Relaxed structures: Pm-3m PrMg(100) on P42/nmc ZrO2(001)

4 cells of PrMg(100) on 5 of ZrO2(001), with [001] along [120]; the film is strained by +2.8% and +2.8% in the plane and −5.6% along its normal. The learned potential PET-MAD placed the film on the substrate, for up to three pairs of terminations. DFT then relaxed up to 6 Å on each side of the interface, with the rest of the substrate held and the rest of the film rigid, and the same atoms of each slab alone.

The strained slab of Pm-3m PrMg(100) alone (12 Mg and 12 Pr atoms), relaxed in r2SCAN+rVV10:
24
Lattice="3.5958 7.1917 0 -7.1917 3.5958 0 0 0 23.04" pbc="T T F"
Pr -2.837 1.821 6.749
Pr -6.433 3.619 6.749
Pr -1.039 5.417 6.749
Pr -4.635 7.215 6.749
Mg -0.14 2.72 8.588
Mg -3.736 4.518 8.588
Mg 1.658 6.316 8.588
Mg -1.938 8.114 8.588
Pr -2.837 1.822 10.47
Pr -6.432 3.619 10.47
Pr -1.039 5.417 10.47
Pr -4.635 7.215 10.47
Mg -0.139 2.721 12.371
Mg -3.735 4.519 12.371
Mg 1.659 6.317 12.371
Mg -1.937 8.115 12.371
Pr -2.837 1.82 14.306
Pr -6.433 3.618 14.306
Pr -1.039 5.416 14.306
Pr -4.635 7.214 14.306
Mg -0.138 2.716 16.238
Mg -3.734 4.513 16.238
Mg 1.659 6.311 16.238
Mg -1.936 8.109 16.238

The interface (12 Mg, 70 O, 12 Pr and 35 Zr atoms), relaxed in r2SCAN+rVV10:
129
Lattice="3.5958 7.1917 0 -7.1917 3.5958 0 0 0 43.2" pbc="T T F"
O -5.412 3.603 7.552
O -1.817 3.603 7.552
O 1.779 3.603 7.552
O -1.817 7.199 7.552
O 1.779 7.199 7.552
Zr -1.815 1.804 8.5
Zr -5.41 5.4 8.5
Zr -1.815 5.4 8.5
Zr 1.781 5.4 8.5
Zr -1.815 8.995 8.5
O -3.612 1.808 9.437
O -0.016 1.808 9.437
O -3.612 5.404 9.437
O -0.016 5.404 9.437
O -3.612 9 9.437
O -5.41 3.605 10.169
O -1.815 3.605 10.169
O 1.781 3.605 10.169
O -1.815 7.201 10.169
O 1.781 7.201 10.169
Zr -3.615 3.597 11.139
Zr -0.019 3.597 11.139
Zr -3.615 7.193 11.139
Zr -0.019 7.193 11.139
Zr 3.577 7.193 11.139
O -0.006 1.799 12.145
O -3.602 5.395 12.145
O -0.006 5.395 12.145
O -3.602 8.991 12.145
O -0.006 8.991 12.145
O -5.395 3.596 12.749
O -1.799 3.596 12.749
O 1.796 3.596 12.749
O -1.8 7.192 12.749
O 1.796 7.192 12.749
Zr -1.798 1.798 13.759
Zr -5.394 5.394 13.759
Zr -1.798 5.394 13.759
Zr 1.798 5.394 13.759
Zr -1.798 8.99 13.759
O -3.596 1.798 14.8
O 0 1.798 14.8
O -3.596 5.394 14.8
O 0 5.394 14.8
O -3.596 8.99 14.8
O -5.394 3.596 15.318
O -1.798 3.596 15.318
O 1.798 3.596 15.318
O -1.798 7.192 15.318
O 1.798 7.192 15.318
Zr 0 0 16.36
Zr -3.596 3.596 16.36
Zr 0 3.596 16.36
Zr -3.596 7.192 16.36
Zr 0 7.192 16.36
O -3.596 1.798 17.401
O 0 1.798 17.401
O -3.596 5.394 17.401
O 0 5.394 17.401
O -3.596 8.99 17.401
O -5.394 3.596 17.919
O -1.798 3.596 17.919
O 1.798 3.596 17.919
O -1.798 7.192 17.919
O 1.798 7.192 17.919
Zr -1.798 1.798 18.96
Zr -5.394 5.394 18.96
Zr -1.798 5.394 18.96
Zr 1.798 5.394 18.96
Zr -1.798 8.99 18.96
O 0.001 1.792 19.986
O -3.595 5.383 19.984
O -0.001 5.402 19.987
O -3.599 9.005 19.986
O -0.002 8.989 19.986
O -5.393 3.595 20.531
O -5.391 7.191 20.545
O 1.788 7.196 20.545
O -1.788 3.591 20.555
O -1.812 7.195 20.558
Zr -7.187 3.594 21.537
Zr -3.583 3.604 21.556
Zr 0.016 3.588 21.576
Zr -3.596 7.187 21.596
Zr -0.013 7.171 21.567
O -0.049 1.786 22.578
O -3.602 5.387 22.557
O -0.1 5.379 22.566
O -3.635 9.004 22.577
O -0.052 8.985 22.575
O -5.417 3.626 23.148
O 1.747 3.594 23.175
O 1.709 7.154 23.178
O -1.915 3.565 23.26
O -1.835 7.199 23.258
Zr -5.536 5.382 24.144
Zr 1.809 5.388 24.146
Zr -1.966 1.725 24.182
Zr -1.849 5.373 24.176
Zr -1.784 9.062 24.157
O -0.016 5.003 25.112
O -3.691 5.822 25.086
O -0.147 1.762 25.183
O -0.097 8.762 25.201
O -3.555 8.969 25.179
Mg -0.49 3.344 26.438
Mg -3.47 7.387 26.465
Mg -4.059 4.597 26.651
Mg 0.631 5.837 26.858
Pr -7.167 3.587 27.062
Pr -0.045 8.838 27.594
Pr -1.874 5.284 28.811
Pr 1.678 3.369 28.899
Mg -4.729 3.982 29.946
Mg -2.724 8.377 29.867
Mg -1.156 2.206 29.976
Mg 1.088 6.422 29.953
Pr -1.876 5.23 32.046
Pr -5.472 7.028 32.046
Pr -0.078 8.825 32.046
Pr -3.674 10.623 32.046
Mg -0.974 2.531 33.927
Mg -4.57 4.329 33.927
Mg 0.824 6.127 33.927
Mg -2.772 7.925 33.927
Pr -1.875 5.223 35.706
Pr -5.471 7.021 35.706
Pr -0.077 8.819 35.706
Pr -3.673 10.617 35.706

The strained slab of Pm-3m PrMg(100) alone (12 Mg and 12 Pr atoms), relaxed in r2SCAN+rVV10:
24
Lattice="3.5958 7.1917 0 -7.1917 3.5958 0 0 0 23.04" pbc="T T F"
Mg -1.03 2.721 6.802
Mg -4.417 4.404 6.806
Mg 0.586 6.008 6.805
Mg -2.748 7.685 6.81
Pr 3.487 7.002 8.65
Pr -0.099 8.804 8.734
Pr 1.693 3.409 8.762
Pr -1.905 5.199 8.844
Mg -4.657 4.279 10.649
Mg -2.809 7.961 10.647
Mg -0.991 2.45 10.651
Mg 0.842 6.132 10.65
Pr 1.69 3.41 12.568
Pr -1.906 5.208 12.568
Pr 3.488 7.006 12.568
Pr -0.108 8.804 12.568
Mg -1.003 2.509 14.449
Mg -4.599 4.307 14.449
Mg 0.795 6.105 14.449
Mg -2.801 7.903 14.449
Pr 1.692 3.403 16.229
Pr -1.904 5.201 16.229
Pr 3.49 6.999 16.229
Pr -0.106 8.797 16.229
